Relaxed structures: R-3m PdCoO2(0001) on P63/mmc Ti2InN(0001)

9 cells of PdCoO2(0001) on 7 of Ti2InN(0001), with [11-20] along [5-4-10]; the film is strained by −4.0% and −4.0% in the plane and +1.9% along its normal. The learned potential PET-MAD placed the film on the substrate, for up to three pairs of terminations. DFT then relaxed up to 6 Å on each side of the interface, with the rest of the substrate held and the rest of the film rigid, and the same atoms of each slab alone.

The interface (18 Co, 14 In, 14 N, 36 O, 18 Pd and 28 Ti atoms), relaxed in r2SCAN+rVV10:
128
Lattice="-1.5325 7.9629 0 -6.1299 -5.3086 0 0 0 38.4" pbc="T T F"
In -6.138 -3.551 7.459
In -4.606 -0.897 7.459
In -1.541 -0.897 7.459
In -6.138 1.757 7.459
In -3.073 1.757 7.459
In -4.606 4.412 7.459
In -1.541 4.412 7.459
Ti -6.133 -1.774 9.914
Ti -3.068 -1.774 9.914
Ti -4.601 0.88 9.914
Ti -1.536 0.88 9.914
Ti -6.133 3.534 9.914
Ti -3.068 3.534 9.914
Ti -1.536 6.189 9.914
N -4.602 -2.657 11.024
N -6.134 -0.003 11.024
N -3.069 -0.003 11.024
N -0.004 -0.003 11.024
N -4.602 2.651 11.024
N -1.537 2.651 11.024
N -3.069 5.306 11.024
Ti -6.133 -3.543 12.125
Ti -4.601 -0.888 12.125
Ti -1.536 -0.888 12.125
Ti -6.133 1.766 12.125
Ti -3.068 1.766 12.125
Ti -4.601 4.42 12.125
Ti -1.536 4.42 12.125
In -6.13 -1.77 14.481
In -3.065 -1.77 14.481
In -4.597 0.885 14.481
In -1.532 0.885 14.481
In -6.13 3.539 14.481
In -3.065 3.539 14.481
In -1.533 6.193 14.481
Ti -3.059 1.76 16.848
Ti -6.147 -3.56 16.857
Ti -4.599 -0.859 16.863
Ti -1.561 -0.873 16.864
Ti -6.099 1.78 16.87
Ti -4.569 4.414 16.86
Ti -1.535 4.391 16.872
N -4.594 -2.664 17.867
N -6.122 -0.009 17.979
N -3.088 -0.016 17.992
N -7.65 2.644 17.956
N -1.495 2.631 17.986
N -4.59 2.694 17.985
N -3.067 5.312 17.975
Ti -1.527 6.188 18.934
Ti -6.046 -1.767 19.09
Ti -3.092 -1.822 19.081
Ti -1.572 0.878 19.092
Ti -4.547 0.956 19.1
Ti -3.018 3.481 19.082
Ti -6.186 3.584 19.104
O -3.008 1.753 20.374
O -4.523 -2.67 20.475
O -2.42 -0.904 20.709
O -5.036 -0.076 20.726
O -0.377 0.881 20.698
O -5.551 2.589 20.713
O -3.527 4.421 20.742
O -0.969 3.533 20.752
O -1.444 6.158 20.837
Co -6.043 -2.973 21.85
Co -3.998 -1.218 21.845
Co -5.037 4.1 21.849
Co -6.562 -0.329 21.885
Co -1.959 0.578 21.851
Co -4.501 1.436 21.853
Co -7.065 2.326 21.875
Co -2.49 3.203 21.856
Co -2.982 5.872 21.878
O -5.023 -4.151 22.841
O -2.994 -2.391 22.842
O -5.525 -1.515 22.846
O -3.487 0.265 22.83
O -1.45 2.034 22.835
O -4.012 2.917 22.835
O -0.945 -0.605 22.859
O -6.031 1.152 22.862
O -1.971 4.673 22.866
Pd -5.022 -4.157 24.879
Pd -2.984 -2.387 24.879
Pd -5.533 -1.506 24.88
Pd -0.938 -0.619 24.882
Pd -3.491 0.268 24.874
Pd -6.044 1.151 24.883
Pd -1.447 2.035 24.875
Pd -4.003 2.922 24.874
Pd -1.96 4.691 24.886
O -5.022 -4.154 26.887
O -2.979 -2.385 26.887
O -5.533 -1.5 26.887
O -0.936 -0.615 26.887
O -3.49 0.27 26.887
O -6.044 1.155 26.887
O -1.447 2.039 26.887
O -4.001 2.924 26.887
O -1.958 4.694 26.887
Co -4.513 -2.68 27.901
Co -2.47 -0.91 27.901
Co -5.024 -0.026 27.901
Co -0.426 0.859 27.901
Co -2.981 1.744 27.901
Co -5.535 2.629 27.901
Co -0.937 3.513 27.901
Co -3.491 4.398 27.901
Co -1.448 6.168 27.901
O -6.045 -2.974 28.891
O -4.002 -1.204 28.891
O -6.556 -0.32 28.891
O -1.958 0.565 28.891
O -4.513 1.45 28.891
O -7.067 2.335 28.891
O -2.469 3.219 28.891
O -5.023 4.104 28.891
O -2.98 5.874 28.891
Pd -6.033 -2.965 31.003
Pd -3.989 -1.195 31.003
Pd -6.543 -0.311 31.003
Pd -1.946 0.574 31.003
Pd -4.5 1.459 31.003
Pd -7.054 2.344 31.003
Pd -2.457 3.229 31.003
Pd -5.011 4.113 31.003
Pd -2.968 5.883 31.003

The strained slab of R-3m PdCoO2(0001) alone (18 Co, 36 O and 18 Pd atoms), relaxed in r2SCAN+rVV10:
72
Lattice="-1.5325 7.9629 0 -6.1299 -5.3086 0 0 0 23.04" pbc="T T F"
O -4.509 -2.7 6.456
O -2.466 -0.93 6.456
O -5.02 -0.045 6.456
O -0.422 0.84 6.456
O -2.976 1.724 6.456
O -5.531 2.609 6.456
O -0.933 3.494 6.456
O -3.487 4.379 6.456
O -1.444 6.148 6.456
Co -6.042 -2.995 7.39
Co -3.998 -1.226 7.389
Co -6.553 -0.341 7.389
Co -1.955 0.544 7.39
Co -4.509 1.429 7.389
Co -7.063 2.313 7.389
Co -2.466 3.198 7.389
Co -5.02 4.083 7.389
Co -2.977 5.853 7.389
O -5.02 -4.175 8.432
O -2.977 -2.406 8.432
O -5.531 -1.521 8.432
O -0.933 -0.636 8.432
O -3.488 0.249 8.432
O -6.042 1.133 8.432
O -1.444 2.018 8.432
O -3.998 2.903 8.432
O -1.955 4.673 8.432
Pd -5.022 -4.179 10.413
Pd -2.978 -2.409 10.413
Pd -5.532 -1.524 10.413
Pd -0.935 -0.64 10.413
Pd -3.489 0.245 10.413
Pd -6.043 1.13 10.413
Pd -1.446 2.015 10.413
Pd -4 2.899 10.413
Pd -1.957 4.669 10.413
O -5.024 -4.18 12.422
O -2.981 -2.411 12.422
O -5.535 -1.526 12.422
O -0.937 -0.641 12.422
O -3.492 0.244 12.422
O -6.046 1.129 12.422
O -1.448 2.013 12.422
O -4.002 2.898 12.422
O -1.959 4.668 12.422
Co -4.515 -2.706 13.436
Co -2.471 -0.936 13.436
Co -5.026 -0.052 13.436
Co -0.428 0.833 13.436
Co -2.982 1.718 13.436
Co -5.536 2.603 13.436
Co -0.939 3.488 13.436
Co -3.493 4.372 13.436
Co -1.45 6.142 13.436
O -6.046 -3 14.426
O -4.003 -1.23 14.426
O -6.557 -0.346 14.426
O -1.96 0.539 14.426
O -4.514 1.424 14.426
O -7.068 2.309 14.426
O -2.471 3.193 14.426
O -5.025 4.078 14.426
O -2.982 5.848 14.426
Pd -6.034 -2.991 16.539
Pd -3.991 -1.221 16.539
Pd -6.545 -0.336 16.539
Pd -1.948 0.548 16.539
Pd -4.502 1.433 16.539
Pd -7.056 2.318 16.539
Pd -2.458 3.203 16.539
Pd -5.013 4.088 16.539
Pd -2.969 5.857 16.539

The interface (18 Co, 14 In, 14 N, 36 O, 18 Pd and 28 Ti atoms), relaxed in r2SCAN+rVV10:
128
Lattice="-1.5325 7.9629 0 -6.1299 -5.3086 0 0 0 38.4" pbc="T T F"
In -6.138 -3.551 7.276
In -4.606 -0.897 7.276
In -1.541 -0.897 7.276
In -6.138 1.757 7.276
In -3.073 1.757 7.276
In -4.606 4.412 7.276
In -1.541 4.412 7.276
Ti -6.133 -1.774 9.731
Ti -3.068 -1.774 9.731
Ti -4.601 0.88 9.731
Ti -1.536 0.88 9.731
Ti -6.133 3.534 9.731
Ti -3.068 3.534 9.731
Ti -1.536 6.189 9.731
N -4.602 -2.657 10.841
N -6.134 -0.003 10.841
N -3.069 -0.003 10.841
N -0.004 -0.003 10.841
N -4.602 2.651 10.841
N -1.537 2.651 10.841
N -3.069 5.306 10.841
Ti -6.133 -3.543 11.943
Ti -4.601 -0.888 11.943
Ti -1.536 -0.888 11.943
Ti -6.133 1.766 11.943
Ti -3.068 1.766 11.943
Ti -4.601 4.42 11.943
Ti -1.536 4.42 11.943
In -6.13 -1.77 14.299
In -3.065 -1.77 14.299
In -4.597 0.885 14.299
In -1.532 0.885 14.299
In -6.13 3.539 14.299
In -3.065 3.539 14.299
In -1.533 6.193 14.299
Ti -6.138 -3.522 16.689
Ti -4.587 -0.881 16.667
Ti -1.546 -0.888 16.67
Ti -6.13 1.775 16.678
Ti -3.055 1.763 16.689
Ti -4.609 4.441 16.668
Ti -1.543 4.42 16.69
N -6.137 0.025 17.73
N -7.647 2.644 17.727
N -4.62 2.643 17.735
N -4.622 -2.643 17.786
N -3.047 0.016 17.795
N -1.54 2.662 17.818
N -3.071 5.287 17.783
Ti -3.077 -1.768 18.904
Ti -6.138 -1.706 18.913
Ti -4.615 0.84 18.924
Ti -1.471 0.871 18.914
Ti -6.104 3.541 18.926
Ti -3.131 3.507 18.899
Ti -1.576 6.227 18.911
Pd -4.199 -0.683 21.031
Pd -6.629 0.227 21.038
Pd -7.298 2.849 21.035
Pd -5.105 4.677 21.038
Pd -3.143 6.491 21.031
Pd -6.185 -2.564 21.107
Pd -2.28 1.188 21.102
Pd -4.716 2.116 21.052
Pd -2.5 3.865 21.125
O -4.164 -0.637 23.239
O -6.717 0.249 23.25
O -7.227 2.906 23.249
O -5.178 4.669 23.243
O -3.138 6.445 23.242
O -6.207 -2.403 23.275
O -2.117 1.139 23.273
O -4.672 2.019 23.254
O -2.628 3.781 23.284
Co -5.177 -3.584 24.26
Co -3.139 -1.815 24.252
Co -5.694 -0.928 24.261
Co -1.095 -0.044 24.259
Co -3.653 0.835 24.261
Co -6.205 1.725 24.253
Co -1.607 2.608 24.28
Co -4.164 3.491 24.267
Co -2.121 5.267 24.262
O -4.668 -2.108 25.272
O -2.629 -0.344 25.271
O -5.186 0.546 25.272
O -0.577 1.426 25.279
O -3.145 2.308 25.281
O -5.696 3.196 25.274
O -1.095 4.092 25.28
O -3.654 4.971 25.274
O -1.606 6.741 25.272
Pd -4.672 -2.107 27.273
Pd -2.629 -0.338 27.273
Pd -5.183 0.547 27.273
Pd -0.585 1.432 27.273
Pd -3.139 2.316 27.273
Pd -5.694 3.201 27.273
Pd -1.096 4.086 27.273
Pd -3.65 4.971 27.273
Pd -1.607 6.74 27.273
O -4.672 -2.106 29.238
O -2.628 -0.337 29.238
O -5.183 0.548 29.238
O -0.585 1.433 29.238
O -3.139 2.318 29.238
O -5.693 3.202 29.238
O -1.096 4.087 29.238
O -3.65 4.972 29.238
O -1.607 6.742 29.238
Co -6.206 -2.402 30.277
Co -4.162 -0.633 30.277
Co -6.716 0.252 30.277
Co -2.119 1.137 30.277
Co -4.673 2.021 30.277
Co -7.227 2.906 30.277
Co -2.63 3.791 30.277
Co -5.184 4.676 30.277
Co -3.141 6.445 30.277
O -5.184 -3.582 31.198
O -3.141 -1.812 31.198
O -5.695 -0.927 31.198
O -1.098 -0.043 31.198
O -3.652 0.842 31.198
O -6.206 1.727 31.198
O -1.608 2.612 31.198
O -4.162 3.496 31.198
O -2.119 5.266 31.198

The strained slab of R-3m PdCoO2(0001) alone (18 Co, 36 O and 18 Pd atoms), relaxed in r2SCAN+rVV10:
72
Lattice="-1.5325 7.9629 0 -6.1299 -5.3086 0 0 0 23.04" pbc="T T F"
Pd -6.215 -2.413 6.483
Pd -4.172 -0.644 6.483
Pd -6.726 0.241 6.483
Pd -2.128 1.126 6.483
Pd -4.683 2.011 6.483
Pd -7.237 2.896 6.483
Pd -2.639 3.78 6.483
Pd -5.193 4.665 6.483
Pd -3.15 6.435 6.483
O -6.215 -2.407 8.581
O -4.172 -0.638 8.581
O -6.726 0.247 8.581
O -2.129 1.132 8.581
O -4.683 2.017 8.581
O -7.237 2.902 8.581
O -2.64 3.786 8.581
O -5.194 4.671 8.581
O -3.151 6.441 8.581
Co -5.194 -3.587 9.586
Co -3.151 -1.818 9.586
Co -5.705 -0.933 9.585
Co -1.107 -0.048 9.585
Co -3.662 0.836 9.585
Co -6.216 1.721 9.585
Co -1.618 2.606 9.585
Co -4.173 3.491 9.586
Co -2.129 5.26 9.585
O -4.684 -2.113 10.601
O -2.64 -0.343 10.601
O -5.194 0.541 10.601
O -0.597 1.426 10.601
O -3.151 2.311 10.601
O -5.705 3.195 10.601
O -1.108 4.08 10.601
O -3.661 4.965 10.601
O -1.619 6.734 10.601
Pd -4.685 -2.116 12.61
Pd -2.642 -0.346 12.61
Pd -5.196 0.538 12.61
Pd -0.598 1.423 12.61
Pd -3.152 2.308 12.61
Pd -5.706 3.193 12.61
Pd -1.109 4.077 12.61
Pd -3.663 4.962 12.61
Pd -1.62 6.732 12.61
O -4.685 -2.115 14.575
O -2.641 -0.345 14.575
O -5.196 0.54 14.575
O -0.598 1.425 14.575
O -3.152 2.309 14.575
O -5.706 3.194 14.575
O -1.109 4.079 14.575
O -3.663 4.964 14.575
O -1.62 6.733 14.575
Co -6.218 -2.411 15.615
Co -4.175 -0.641 15.615
Co -6.729 0.243 15.615
Co -2.132 1.128 15.615
Co -4.686 2.013 15.615
Co -7.24 2.898 15.615
Co -2.643 3.783 15.615
Co -5.197 4.667 15.615
Co -3.154 6.437 15.615
O -5.197 -3.59 16.535
O -3.154 -1.821 16.535
O -5.708 -0.936 16.535
O -1.111 -0.051 16.535
O -3.665 0.834 16.535
O -6.219 1.719 16.535
O -1.621 2.603 16.535
O -4.175 3.488 16.535
O -2.132 5.258 16.535
